Relaxed structures from a DFT study of S substituting for Ni at the (101) twin boundary in MnP-type NiSi

They can include metastable forms and reference structures, such as a clean host or a free molecule. Learned potentials proposed many of the starting structures, and made any amorphous part.

A periodic cell (Ni111SSi112), relaxed in r2SCAN with the first 40 atoms held:
224
Lattice="6.6893 7.5588 0 -6.6893 7.5588 0 0 0 26.6576" pbc="T T T"
Si -4.18 5.128 0.208
Si 2.509 5.129 0.208
Si -0.836 4.463 0.3
Ni -2.244 6.385 0.345
Ni 0.572 6.385 0.345
Ni 4.445 6.385 0.345
Si -0.836 12.023 0.3
Ni 0.572 13.943 0.345
Ni -2.636 4.137 1.7
Ni 0.964 4.137 1.699
Ni -2.636 11.696 1.7
Ni 0.964 11.696 1.699
Si 0.841 1.821 1.822
Ni -4.182 7.773 1.778
Ni 2.507 7.773 1.778
Si -2.514 9.378 1.822
Si 0.841 9.38 1.822
Si 4.175 9.378 1.822
Ni -0.835 7.816 1.908
Ni 5.854 7.816 1.908
Ni -0.835 4.036 24.75
Ni -0.835 11.595 24.75
Si -2.514 5.599 24.836
Si 0.841 5.6 24.835
Si 4.175 5.599 24.836
Si 0.841 13.159 24.835
Ni 2.507 3.994 24.88
Ni 2.507 11.553 24.88
Ni -5.725 7.917 24.958
Ni -2.636 7.916 24.958
Ni 0.964 7.916 24.958
Ni 4.053 7.916 24.958
Ni -2.244 2.605 26.313
Ni 0.572 2.605 26.313
Ni -2.244 10.165 26.313
Ni 0.572 10.164 26.313
Si -0.836 8.243 26.357
Si 5.853 8.243 26.357
Si -4.18 8.908 26.449
Si 2.509 8.908 26.449
Si -2.507 6.302 2.584
Si 0.834 6.299 2.583
Si 4.182 6.301 2.585
Si 0.829 13.858 2.584
Si -0.834 4.361 3.188
Si -0.836 11.92 3.192
Si 2.507 4.394 3.315
Si 2.506 11.955 3.312
Si -4.185 8.853 3.827
Si 2.508 8.853 3.829
Si -0.839 1.293 3.887
Si -0.834 8.853 3.884
Ni -2.506 2.857 4.025
Ni 0.829 2.854 4.03
Ni -2.505 10.414 4.024
Ni 0.831 10.414 4.03
Ni -4.186 6.599 4.13
Ni -0.834 6.562 4.135
Ni 2.506 6.6 4.133
Ni -0.838 14.123 4.139
Ni -2.513 8.189 5.439
Ni -0.831 4.343 5.494
Ni 2.507 4.344 5.542
Ni -5.851 8.199 5.46
Ni 0.844 8.199 5.46
Ni 4.174 8.189 5.453
Ni -0.834 11.905 5.499
Ni 2.503 11.9 5.537
Si -2.508 5.919 5.663
Si 0.836 5.934 5.686
Si 4.181 5.925 5.679
Si 0.834 13.493 5.687
Si 0.832 2.838 6.306
Si -2.507 10.391 6.29
Si 0.831 10.397 6.307
Si 4.182 10.388 6.289
Si -4.178 8.473 7.014
Si -0.84 8.468 7.011
Si 2.51 8.457 7.037
Si 5.849 8.452 7.032
Si -4.18 5.365 7.637
Si -0.841 5.357 7.621
Si 2.501 5.373 7.644
Si -0.832 12.923 7.63
Ni -5.851 6.948 7.818
Ni 0.825 6.949 7.818
Ni 4.18 6.94 7.794
Ni -2.51 6.952 7.756
Ni -0.852 3.097 7.87
Ni 2.521 3.107 7.872
Ni -0.854 10.662 7.869
Ni 2.521 10.659 7.875
Ni -2.506 4.684 9.195
Ni 0.825 4.724 9.179
Ni -2.508 12.267 9.209
Ni 0.843 12.283 9.179
Ni -4.166 8.425 9.273
Ni -0.852 8.425 9.275
Ni 2.527 8.432 9.308
Ni 5.835 8.431 9.308
Si 0.824 2.429 9.417
Si 0.845 9.988 9.416
Si 4.18 10.004 9.517
Si -2.509 10.071 9.632
Si -2.509 6.867 9.96
Si 4.18 6.868 10.031
Si -5.827 6.945 10.116
Si 0.806 6.946 10.116
Si -4.207 4.964 10.736
Si -0.81 4.964 10.738
Si 2.505 4.982 10.73
Si -0.835 12.543 10.731
Ni 0.905 3.475 11.435
Si -4.148 9.474 11.37
Si -0.869 9.474 11.372
Ni 0.763 11.036 11.434
Si -0.822 1.942 11.505
Si 2.489 9.502 11.506
Ni -2.51 3.546 11.562
Ni -4.01 7.144 11.634
Ni -1.01 7.145 11.636
Ni 2.591 7.18 11.601
Ni 5.768 7.18 11.602
Ni -0.538 4.915 12.977
Ni 2.292 5.029 13.022
Si -2.511 8.46 13.029
Ni 2.207 12.475 12.976
Ni -0.622 12.588 13.023
Si 4.179 6.62 13.146
Si -5.852 6.845 13.054
Si 0.833 6.845 13.055
Si -2.51 5.93 13.152
S -2.508 11.419 13.317
Ni -4.619 8.773 13.584
Ni -0.404 8.77 13.589
Si 4.18 10.008 13.555
Ni -0.609 1.151 13.683
Si 0.822 3.136 13.669
Ni 2.28 8.708 13.684
Si 0.85 10.691 13.666
Ni -0.971 3.441 15.042
Ni 2.64 3.55 15.033
Ni 2.642 11.001 15.042
Ni -0.967 11.107 15.031
Ni -2.505 7.336 15.08
Si -4.196 5.743 15.171
Si -0.822 5.738 15.175
Si 2.478 5.863 15.223
Ni 4.181 7.407 15.192
Si -0.808 13.42 15.226
Ni -5.806 7.358 15.258
Ni 0.785 7.357 15.26
Si -4.144 8.903 15.827
Si -0.871 8.905 15.832
Si -0.806 1.296 15.942
Si 2.479 8.854 15.942
Si 0.855 3.253 16.521
Si 0.818 10.811 16.521
Si -2.508 3.193 16.659
Si -2.508 10.739 16.659
Si -2.508 6.278 17.167
Si 0.821 6.308 17.243
Si 4.182 6.31 17.216
Si 0.85 13.868 17.242
Ni -0.825 4.72 17.365
Ni 2.518 4.75 17.368
Ni -2.509 8.535 17.435
Ni -0.843 12.308 17.369
Ni 2.498 12.281 17.364
Ni 0.896 1.047 17.452
Ni 0.777 8.605 17.453
Ni 4.182 8.558 17.482
Ni 0.853 3.227 18.83
Ni -4.162 6.935 18.791
Ni -0.856 6.931 18.796
Ni 2.498 6.949 18.798
Ni 5.863 6.945 18.803
Ni 0.815 10.786 18.831
Ni -2.509 3.223 18.881
Ni -2.508 10.799 18.879
Si -0.815 1.642 19.013
Si -4.161 9.202 19.015
Si -0.857 9.194 19.027
Si 2.486 9.209 19
Si -0.83 4.721 19.636
Si 2.505 4.744 19.638
Si -0.833 12.297 19.644
Si 2.503 12.287 19.631
Si -2.507 6.644 20.374
Si -5.846 6.658 20.368
Si 0.822 6.658 20.367
Si 4.183 6.665 20.367
Si 0.841 2.193 20.963
Si 4.183 9.735 20.977
Si -2.507 9.751 20.979
Si 0.83 9.752 20.964
Ni -4.176 8.162 21.117
Ni 2.5 8.167 21.114
Ni -2.514 4.441 21.204
Ni 0.841 4.451 21.202
Ni -0.839 8.162 21.158
Ni 5.863 8.166 21.155
Ni -2.514 12.017 21.208
Ni 0.843 12.01 21.202
Ni -0.835 2.801 22.519
Ni 2.507 2.84 22.526
Ni -0.837 10.364 22.52
Ni 2.506 10.395 22.524
Ni -5.855 6.654 22.636
Ni -2.505 6.651 22.636
Ni 0.827 6.654 22.636
Ni 4.184 6.656 22.634
Si -4.181 5.087 22.833
Si -0.838 5.087 22.777
Si 2.507 5.092 22.834
Si -0.836 12.651 22.779
Si -4.181 8.19 23.345
Si 2.506 8.189 23.343
Si -0.837 8.154 23.466
Si 5.854 8.153 23.464
Si 0.832 2.525 24.074
Si -2.506 10.085 24.075
Si 0.832 10.084 24.074
Si 4.184 10.085 24.074

A periodic cell (Ni111SSi112), relaxed in r2SCAN with the first 40 atoms held:
224
Lattice="6.6893 7.5588 0 -6.6893 7.5588 0 0 0 26.6576" pbc="T T T"
Si -4.18 5.128 0.208
Si 2.509 5.129 0.208
Si -0.836 4.463 0.3
Ni -2.244 6.385 0.345
Ni 0.572 6.385 0.345
Ni 4.445 6.385 0.345
Si -0.836 12.023 0.3
Ni 0.572 13.943 0.345
Ni -2.636 4.137 1.7
Ni 0.964 4.137 1.699
Ni -2.636 11.696 1.7
Ni 0.964 11.696 1.699
Si 0.841 1.821 1.822
Ni -4.182 7.773 1.778
Ni 2.507 7.773 1.778
Si -2.514 9.378 1.822
Si 0.841 9.38 1.822
Si 4.175 9.378 1.822
Ni -0.835 7.816 1.908
Ni 5.854 7.816 1.908
Ni -0.835 4.036 24.75
Ni -0.835 11.595 24.75
Si -2.514 5.599 24.836
Si 0.841 5.6 24.835
Si 4.175 5.599 24.836
Si 0.841 13.159 24.835
Ni 2.507 3.994 24.88
Ni 2.507 11.553 24.88
Ni -5.725 7.917 24.958
Ni -2.636 7.916 24.958
Ni 0.964 7.916 24.958
Ni 4.053 7.916 24.958
Ni -2.244 2.605 26.313
Ni 0.572 2.605 26.313
Ni -2.244 10.165 26.313
Ni 0.572 10.164 26.313
Si -0.836 8.243 26.357
Si 5.853 8.243 26.357
Si -4.18 8.908 26.449
Si 2.509 8.908 26.449
Si -2.507 6.305 2.582
Si 0.836 6.302 2.583
Si 4.184 6.302 2.583
Si 0.829 13.861 2.583
Si -0.835 4.369 3.184
Si -0.836 11.927 3.193
Si 2.51 4.402 3.313
Si 2.506 11.964 3.309
Si -4.182 8.861 3.823
Si 2.51 8.86 3.823
Si -0.839 1.303 3.879
Si -0.833 8.859 3.88
Ni -2.506 2.867 4.016
Ni 0.83 2.866 4.017
Ni -2.502 10.422 4.019
Ni 0.832 10.423 4.021
Ni -4.185 6.608 4.128
Ni -0.834 6.571 4.132
Ni 2.512 6.606 4.133
Ni -0.839 14.13 4.139
Ni -5.854 8.209 5.443
Ni -2.511 8.205 5.442
Ni 0.851 8.209 5.449
Ni 4.176 8.21 5.444
Ni -0.832 4.361 5.487
Ni 2.515 4.365 5.541
Ni -0.835 11.924 5.503
Ni 2.507 11.919 5.533
Si -2.507 5.937 5.665
Si 0.839 5.945 5.68
Si 4.186 5.951 5.694
Si 0.836 13.507 5.686
Si -2.506 2.851 6.281
Si 0.833 2.853 6.282
Si -2.501 10.408 6.281
Si 0.836 10.411 6.288
Si -4.186 8.485 7
Si -0.83 8.48 7.002
Si 2.516 8.481 7.024
Si 5.851 8.476 7.014
Si -4.192 5.388 7.642
Si -0.832 5.385 7.617
Si -0.842 12.95 7.646
Si 2.527 5.398 7.656
Ni 2.518 3.133 7.847
Ni -5.853 6.973 7.807
Ni -2.512 6.973 7.763
Ni 0.837 6.976 7.798
Ni 4.187 6.977 7.813
Ni -0.838 3.124 7.85
Ni -0.836 10.688 7.852
Ni 2.512 10.687 7.86
Ni -2.504 4.736 9.166
Ni 0.85 4.767 9.166
Ni 4.206 4.754 9.231
Ni 0.806 12.326 9.192
Ni -4.178 8.461 9.258
Ni -0.836 8.474 9.267
Ni 2.517 8.478 9.288
Ni 5.861 8.476 9.28
Si 0.845 2.478 9.401
Si -2.511 10.032 9.425
Si 0.837 10.04 9.423
Si 4.189 10.033 9.453
Si -2.499 6.935 9.988
Si 4.191 6.94 10.075
Si -5.805 6.965 10.09
Si 0.792 6.982 10.076
Si -4.192 5.026 10.719
Si -0.815 5.044 10.713
Si 2.488 5.089 10.755
Si -0.816 12.63 10.895
Ni 0.865 3.533 11.389
Si -4.225 9.464 11.437
Si -0.795 9.508 11.445
Ni 0.82 11.11 11.413
Si -0.816 2.001 11.454
Ni -2.487 3.587 11.456
Si 2.507 9.568 11.466
Ni -2.53 11.033 11.451
Ni -4.027 7.183 11.612
Ni -0.96 7.204 11.613
Ni 2.503 7.26 11.578
Ni 5.864 7.266 11.562
Ni -4.338 4.916 12.963
Ni -0.594 4.929 12.966
Si -5.819 6.818 12.995
Si 4.182 7.405 13.04
Ni 2.135 4.99 13.052
Si -2.481 6.235 13.11
Si 0.803 6.876 13.059
Si -2.511 9.617 13.406
Si 4.177 10.331 13.512
S -2.446 11.92 13.456
Si 0.82 3.066 13.594
Si 0.853 10.696 13.607
Ni -0.676 1.171 13.66
Ni -4.497 8.715 13.659
Ni -0.516 8.76 13.667
Ni 2.341 8.75 13.671
Ni -0.922 3.444 15.046
Ni 2.639 3.479 15.017
Ni -0.951 11.047 15.036
Si -4.187 5.748 15.123
Si -0.843 5.755 15.143
Ni -2.514 7.363 15.095
Ni 2.604 11.005 15.056
Ni -5.877 7.286 15.198
Ni 4.211 7.334 15.231
Si 2.472 5.835 15.257
Ni 0.797 7.362 15.253
Si -0.822 13.317 15.347
Si -0.823 1.3 15.934
Si -4.195 8.824 15.892
Si 2.503 8.845 15.936
Si -0.862 8.856 15.921
Si 0.853 3.213 16.535
Si 0.827 10.779 16.543
Si -2.501 3.175 16.641
Si -2.52 10.701 16.683
Si -2.51 6.268 17.152
Si 0.821 6.291 17.232
Si 0.85 13.83 17.245
Si 4.176 6.261 17.258
Ni -0.829 4.716 17.358
Ni 2.495 4.706 17.373
Ni -0.843 12.243 17.412
Ni 2.511 12.268 17.358
Ni 0.853 0.995 17.459
Ni -2.532 8.51 17.466
Ni 4.182 8.531 17.483
Ni 0.814 8.577 17.476
Ni 0.844 3.21 18.84
Ni -4.174 6.916 18.79
Ni -0.853 6.917 18.794
Ni 2.498 6.924 18.808
Ni 5.86 6.918 18.822
Ni 0.818 10.766 18.847
Ni -2.505 3.207 18.873
Ni -2.521 10.771 18.899
Si -0.826 1.618 19.021
Si -4.183 9.18 19.028
Si -0.855 9.176 19.035
Si 2.498 9.192 19.012
Si -0.837 4.71 19.631
Si 2.496 4.723 19.65
Si 2.509 12.27 19.626
Si -0.834 12.268 19.676
Si -5.85 6.637 20.374
Si -2.509 6.634 20.371
Si 0.822 6.644 20.37
Si 4.182 6.643 20.374
Si 0.833 2.178 20.969
Si -2.511 9.728 20.994
Si 0.834 9.734 20.974
Si 4.183 9.725 20.978
Ni -4.185 8.143 21.123
Ni 2.506 8.152 21.12
Ni -2.514 4.431 21.203
Ni 0.829 4.438 21.206
Ni -0.838 8.147 21.163
Ni 5.859 8.154 21.165
Ni -2.523 11.996 21.22
Ni 0.855 11.993 21.21
Ni -0.838 2.795 22.521
Ni 2.502 2.833 22.529
Ni -0.836 10.357 22.524
Ni 2.509 10.388 22.528
Ni -5.855 6.645 22.639
Ni -2.507 6.647 22.635
Ni 0.825 6.647 22.637
Ni 4.183 6.646 22.639
Si -4.178 5.081 22.836
Si -0.842 5.083 22.779
Si 2.501 5.086 22.835
Si -0.834 12.644 22.778
Si -4.183 8.186 23.348
Si 2.507 8.184 23.346
Si -0.838 8.149 23.469
Si 5.854 8.148 23.468
Si 0.83 2.523 24.076
Si -2.507 10.084 24.075
Si 0.833 10.082 24.075
Si 4.183 10.082 24.076

A periodic cell (Ni111SSi112), relaxed in r2SCAN with the first 40 atoms held:
224
Lattice="6.6893 7.5588 0 -6.6893 7.5588 0 0 0 26.6576" pbc="T T T"
Si -4.18 5.128 0.208
Si 2.509 5.129 0.208
Si -0.836 4.463 0.3
Ni -2.244 6.385 0.345
Ni 0.572 6.385 0.345
Ni 4.445 6.385 0.345
Si -0.836 12.023 0.3
Ni 0.572 13.943 0.345
Ni -2.636 4.137 1.7
Ni 0.964 4.137 1.699
Ni -2.636 11.696 1.7
Ni 0.964 11.696 1.699
Si 0.841 1.821 1.822
Ni -4.182 7.773 1.778
Ni 2.507 7.773 1.778
Si -2.514 9.378 1.822
Si 0.841 9.38 1.822
Si 4.175 9.378 1.822
Ni -0.835 7.816 1.908
Ni 5.854 7.816 1.908
Ni -0.835 4.036 24.75
Ni -0.835 11.595 24.75
Si -2.514 5.599 24.836
Si 0.841 5.6 24.835
Si 4.175 5.599 24.836
Si 0.841 13.159 24.835
Ni 2.507 3.994 24.88
Ni 2.507 11.553 24.88
Ni -5.725 7.917 24.958
Ni -2.636 7.916 24.958
Ni 0.964 7.916 24.958
Ni 4.053 7.916 24.958
Ni -2.244 2.605 26.313
Ni 0.572 2.605 26.313
Ni -2.244 10.165 26.313
Ni 0.572 10.164 26.313
Si -0.836 8.243 26.357
Si 5.853 8.243 26.357
Si -4.18 8.908 26.449
Si 2.509 8.908 26.449
Si -2.507 6.305 2.582
Si 0.834 6.301 2.582
Si 4.181 6.303 2.583
Si 0.828 13.861 2.583
Si -0.835 4.368 3.186
Si -0.839 11.927 3.191
Si 2.508 4.403 3.315
Si 2.507 11.964 3.307
Si -4.186 8.859 3.822
Si 2.508 8.861 3.822
Si -0.84 1.302 3.88
Si -0.837 8.86 3.88
Ni -2.506 2.867 4.016
Ni 0.829 2.864 4.021
Ni -2.508 10.421 4.019
Ni 0.829 10.424 4.017
Ni -4.185 6.607 4.127
Ni -0.835 6.571 4.133
Ni 2.507 6.607 4.133
Ni -0.843 14.129 4.139
Ni -5.856 8.208 5.448
Ni -2.516 8.205 5.442
Ni 0.847 8.209 5.444
Ni 4.173 8.209 5.443
Ni -0.834 4.36 5.49
Ni 2.509 4.364 5.544
Ni -0.842 11.923 5.5
Ni 2.504 11.918 5.53
Si -2.509 5.936 5.665
Si 0.834 5.947 5.686
Si 4.179 5.95 5.693
Si 0.832 13.504 5.679
Si -2.508 2.851 6.281
Si 0.829 2.853 6.286
Si -2.513 10.407 6.282
Si 0.831 10.411 6.284
Si -4.188 8.485 7.006
Si -0.832 8.478 6.995
Si 2.51 8.48 7.019
Si 5.844 8.476 7.017
Si -4.187 5.392 7.631
Si -0.828 5.38 7.627
Si -0.857 12.947 7.643
Si 2.512 5.399 7.658
Ni -5.861 6.975 7.798
Ni -2.509 6.973 7.764
Ni 0.83 6.972 7.806
Ni 4.176 6.976 7.812
Ni -0.849 10.687 7.842
Ni -0.841 3.124 7.854
Ni 2.505 3.131 7.856
Ni 2.509 10.685 7.855
Ni -2.508 4.735 9.166
Ni 0.865 4.766 9.193
Ni 4.156 4.753 9.231
Ni 0.821 12.324 9.165
Ni -4.183 8.474 9.267
Ni -0.84 8.459 9.258
Ni 2.503 8.475 9.28
Ni 5.846 8.476 9.286
Si 0.833 2.481 9.423
Si -2.507 10.03 9.424
Si 0.825 10.034 9.4
Si 4.174 10.033 9.452
Si -2.519 6.935 9.989
Si 4.171 6.938 10.075
Si -5.813 6.979 10.075
Si 0.786 6.965 10.089
Si -4.202 5.042 10.711
Si -0.825 5.025 10.72
Si -0.816 12.648 10.754
Si 2.489 5.068 10.896
Ni 0.849 3.549 11.414
Si -4.224 9.509 11.446
Si -0.793 9.461 11.435
Ni 0.803 11.09 11.388
Si -0.839 2.006 11.464
Ni -2.532 3.585 11.456
Si 2.485 9.559 11.455
Ni -2.485 11.032 11.451
Ni -4.061 7.203 11.612
Ni -0.991 7.182 11.613
Ni 2.497 7.264 11.561
Ni 5.857 7.259 11.578
Ni -0.681 4.914 12.963
Si 0.802 6.816 12.995
Si 4.179 7.404 13.041
Ni 2.264 12.488 12.966
Si -2.539 6.235 13.109
Si -5.822 6.875 13.06
Ni -0.465 12.548 13.051
Si -2.507 9.613 13.404
Si 4.183 10.33 13.512
S -2.572 11.914 13.458
Si 0.819 3.138 13.608
Si 0.853 10.624 13.593
Ni -0.668 1.191 13.671
Ni -0.52 8.714 13.659
Ni 2.349 8.729 13.661
Ni -4.502 8.759 13.667
Ni 2.621 3.489 15.038
Ni -0.968 11.037 15.015
Ni 2.594 11.003 15.047
Ni -0.932 3.445 15.055
Si -0.833 5.746 15.125
Si -4.176 5.757 15.141
Ni -2.501 7.363 15.095
Ni 0.856 7.285 15.199
Ni 4.15 7.333 15.231
Si 2.492 5.759 15.346
Ni -5.819 7.362 15.252
Si -0.802 13.391 15.259
Si -0.831 1.286 15.935
Si -0.821 8.825 15.892
Si -4.155 8.853 15.92
Si 2.495 8.859 15.934
Si 0.844 3.22 16.543
Si 0.819 10.771 16.536
Si -2.515 3.175 16.642
Si -2.496 10.701 16.683
Si -2.506 6.268 17.152
Si 0.821 6.271 17.246
Si 0.849 13.85 17.232
Si 4.187 6.261 17.258
Ni -0.837 4.708 17.359
Ni 2.517 4.685 17.412
Ni -0.822 12.264 17.374
Ni 2.501 12.277 17.358
Ni 0.856 1.018 17.476
Ni -2.483 8.51 17.466
Ni 4.182 8.531 17.483
Ni 0.818 8.554 17.459
Ni 0.85 3.208 18.846
Ni -4.165 6.921 18.789
Ni -0.845 6.912 18.795
Ni 2.5 6.921 18.816
Ni 5.862 6.921 18.813
Ni 0.822 10.768 18.841
Ni -2.513 3.208 18.873
Ni -2.496 10.771 18.899
Si -0.827 1.626 19.026
Si -4.164 9.184 19.021
Si -0.836 9.171 19.043
Si 2.496 9.185 19.008
Si -0.836 4.704 19.631
Si 2.509 12.275 19.626
Si 2.507 4.715 19.672
Si -0.824 12.276 19.656
Si -5.845 6.644 20.37
Si -2.504 6.634 20.372
Si 0.826 6.638 20.374
Si 4.183 6.643 20.375
Si 0.837 2.175 20.973
Si -2.504 9.728 20.995
Si 0.837 9.737 20.97
Si 4.182 9.726 20.978
Ni -4.178 8.145 21.121
Ni 2.505 8.154 21.124
Ni -2.514 4.431 21.204
Ni 0.829 4.434 21.211
Ni -0.832 8.144 21.166
Ni 5.858 8.152 21.162
Ni -2.505 11.996 21.22
Ni 0.855 11.997 21.205
Ni -0.838 2.795 22.522
Ni 2.507 2.834 22.529
Ni -0.832 10.356 22.524
Ni 2.509 10.389 22.527
Ni -5.853 6.647 22.636
Ni -2.505 6.647 22.635
Ni 0.827 6.645 22.64
Ni 4.186 6.646 22.639
Si -4.178 5.082 22.835
Si -0.842 5.082 22.779
Si 2.506 5.085 22.834
Si -0.829 12.645 22.779
Si -4.181 8.186 23.347
Si 2.507 8.184 23.347
Si -0.835 8.149 23.471
Si 5.854 8.148 23.467
Si 0.831 2.523 24.074
Si -2.505 10.084 24.074
Si 0.834 10.082 24.076
Si 4.184 10.082 24.076

A periodic cell (Ni111SSi112), relaxed in r2SCAN with the first 40 atoms held:
224
Lattice="6.6893 7.5588 0 -6.6893 7.5588 0 0 0 26.6576" pbc="T T T"
Si -4.18 5.128 0.208
Si 2.509 5.129 0.208
Si -0.836 4.463 0.3
Ni -2.244 6.385 0.345
Ni 0.572 6.385 0.345
Ni 4.445 6.385 0.345
Si -0.836 12.023 0.3
Ni 0.572 13.943 0.345
Ni -2.636 4.137 1.7
Ni 0.964 4.137 1.699
Ni -2.636 11.696 1.7
Ni 0.964 11.696 1.699
Si 0.841 1.821 1.822
Ni -4.182 7.773 1.778
Ni 2.507 7.773 1.778
Si -2.514 9.378 1.822
Si 0.841 9.38 1.822
Si 4.175 9.378 1.822
Ni -0.835 7.816 1.908
Ni 5.854 7.816 1.908
Ni -0.835 4.036 24.75
Ni -0.835 11.595 24.75
Si -2.514 5.599 24.836
Si 0.841 5.6 24.835
Si 4.175 5.599 24.836
Si 0.841 13.159 24.835
Ni 2.507 3.994 24.88
Ni 2.507 11.553 24.88
Ni -5.725 7.917 24.958
Ni -2.636 7.916 24.958
Ni 0.964 7.916 24.958
Ni 4.053 7.916 24.958
Ni -2.244 2.605 26.313
Ni 0.572 2.605 26.313
Ni -2.244 10.165 26.313
Ni 0.572 10.164 26.313
Si -0.836 8.243 26.357
Si 5.853 8.243 26.357
Si -4.18 8.908 26.449
Si 2.509 8.908 26.449
Si -2.505 6.3 2.583
Si 0.831 6.299 2.585
Si 4.181 6.3 2.583
Si 0.832 13.859 2.584
Si -0.838 4.36 3.193
Si -0.84 11.92 3.189
Si 2.509 4.395 3.315
Si 2.51 11.955 3.312
Si -4.18 8.853 3.827
Si 2.506 8.852 3.83
Si -0.84 1.294 3.885
Si -0.837 8.852 3.887
Ni -2.507 2.854 4.03
Ni 0.83 2.856 4.024
Ni -2.505 10.413 4.03
Ni 0.829 10.416 4.024
Ni -4.179 6.599 4.13
Ni -0.838 6.564 4.139
Ni 2.507 6.601 4.133
Ni -0.841 14.121 4.135
Ni -5.847 8.189 5.439
Ni -0.838 4.346 5.5
Ni 2.51 4.344 5.542
Ni -2.512 8.198 5.46
Ni 0.841 8.189 5.453
Ni 4.172 8.198 5.46
Ni -0.84 11.902 5.494
Ni 2.513 11.899 5.537
Si -2.508 5.934 5.686
Si 0.835 5.925 5.68
Si 4.181 5.934 5.685
Si 0.835 13.478 5.663
Si -2.506 2.838 6.307
Si 0.832 2.832 6.29
Si -2.507 10.397 6.307
Si 0.831 10.387 6.289
Si -4.184 8.473 7.016
Si -0.835 8.451 7.032
Si 2.505 8.456 7.036
Si 5.856 8.467 7.01
Si -4.185 5.364 7.636
Si -0.844 5.365 7.631
Si 2.513 5.371 7.644
Si -0.835 12.916 7.622
Ni -2.517 6.948 7.818
Ni 0.833 6.94 7.794
Ni 4.186 6.948 7.817
Ni -5.856 6.952 7.757
Ni -0.822 3.103 7.868
Ni 2.491 3.106 7.873
Ni -0.824 10.656 7.871
Ni 2.493 10.658 7.874
Ni -2.517 4.724 9.179
Ni 0.835 4.707 9.209
Ni 0.835 12.242 9.195
Ni -2.497 12.283 9.178
Ni -4.197 8.423 9.275
Ni -0.819 8.43 9.308
Ni 2.49 8.431 9.308
Ni 5.87 8.425 9.274
Si -2.499 9.986 9.416
Si 4.17 9.986 9.416
Si 0.835 10.002 9.516
Si 0.836 2.514 9.639
Si -5.855 6.866 9.962
Si 0.834 6.867 10.032
Si -2.537 6.945 10.115
Si 4.21 6.945 10.114
Si -4.156 4.963 10.736
Si -0.839 4.98 10.73
Si 2.511 4.982 10.729
Si -0.862 12.524 10.737
Si -0.809 1.914 11.37
Ni -2.442 3.475 11.433
Si -4.21 9.472 11.371
Ni -2.579 11.034 11.433
Si -0.855 9.5 11.506
Si 2.522 9.5 11.506
Ni -4.353 7.144 11.635
Ni 6.023 7.145 11.636
Ni -0.754 7.178 11.602
Ni 2.425 7.178 11.601
Ni 0.834 11.103 11.561
Ni -3.883 4.913 12.976
Ni -1.051 5.026 13.021
Ni 2.721 5.026 13.022
Si -5.855 8.46 13.03
Ni -1.136 12.472 12.976
Si 0.835 6.621 13.145
Si -2.511 6.842 13.056
Si 4.181 6.842 13.056
Si 0.835 13.488 13.15
S 0.836 3.854 13.317
Ni -3.748 8.767 13.59
Ni 5.417 8.769 13.586
Si 0.836 10.012 13.555
Si -2.525 3.132 13.665
Ni -1.062 8.707 13.684
Ni 2.734 8.708 13.684
Si -2.494 10.688 13.664
Ni -0.709 3.545 15.032
Ni 2.381 3.544 15.032
Ni -0.703 10.999 15.042
Ni 2.375 10.999 15.043
Ni -5.852 7.334 15.08
Si -4.167 5.739 15.172
Si -0.867 5.857 15.224
Si 2.536 5.857 15.224
Ni 0.835 7.403 15.193
Si -0.852 13.299 15.172
Ni -2.557 7.355 15.261
Ni 4.226 7.355 15.259
Si -0.802 1.342 15.83
Si -4.215 8.901 15.833
Si -0.865 8.853 15.942
Si 2.537 8.851 15.943
Si -2.49 3.25 16.521
Si -2.524 10.809 16.522
Si 0.835 3.177 16.657
Si 0.834 10.749 16.66
Si -2.522 6.305 17.244
Si 0.835 6.307 17.216
Si 4.195 6.305 17.242
Si 0.836 13.835 17.166
Ni 0.834 0.974 17.435
Ni -4.17 4.719 17.364
Ni -0.828 4.746 17.369
Ni 2.501 4.746 17.368
Ni -0.847 12.278 17.364
Ni -2.564 8.603 17.454
Ni 0.835 8.555 17.483
Ni 4.24 8.603 17.453
Ni -2.49 3.225 18.831
Ni -4.201 6.933 18.791
Ni -0.847 6.943 18.803
Ni 2.517 6.946 18.798
Ni 5.871 6.93 18.796
Ni -2.528 10.784 18.831
Ni 0.833 3.238 18.879
Ni 0.834 10.78 18.881
Si -0.817 1.633 19.027
Si -4.203 9.2 19.014
Si -0.858 9.199 19.013
Si 2.529 9.206 19.001
Si -4.176 4.726 19.631
Si -0.84 4.736 19.643
Si 2.512 4.742 19.639
Si -0.842 12.279 19.635
Si -5.857 6.642 20.374
Si -2.517 6.656 20.367
Si 0.833 6.663 20.367
Si 4.193 6.657 20.367
Si 0.836 2.191 20.978
Si 0.835 9.734 20.977
Si -2.512 9.75 20.964
Si 4.187 9.75 20.964
Ni -4.185 8.16 21.117
Ni 2.517 8.165 21.114
Ni -2.515 4.449 21.202
Ni 0.842 4.457 21.209
Ni -0.844 8.165 21.155
Ni 5.858 8.161 21.158
Ni -2.513 12.008 21.201
Ni 0.841 11.999 21.204
Ni -0.838 2.804 22.52
Ni 2.508 2.84 22.526
Ni -0.84 10.359 22.519
Ni 2.51 10.394 22.524
Ni -5.859 6.651 22.635
Ni -2.508 6.653 22.636
Ni 0.831 6.656 22.634
Ni 4.188 6.653 22.636
Si -4.182 5.086 22.833
Si -0.838 5.092 22.779
Si 2.509 5.092 22.833
Si -0.837 12.645 22.778
Si -4.182 8.19 23.345
Si 2.51 8.189 23.343
Si -0.839 8.152 23.464
Si 5.853 8.153 23.466
Si 0.832 2.526 24.074
Si -2.506 10.084 24.075
Si 0.832 10.084 24.073
Si 4.184 10.084 24.075
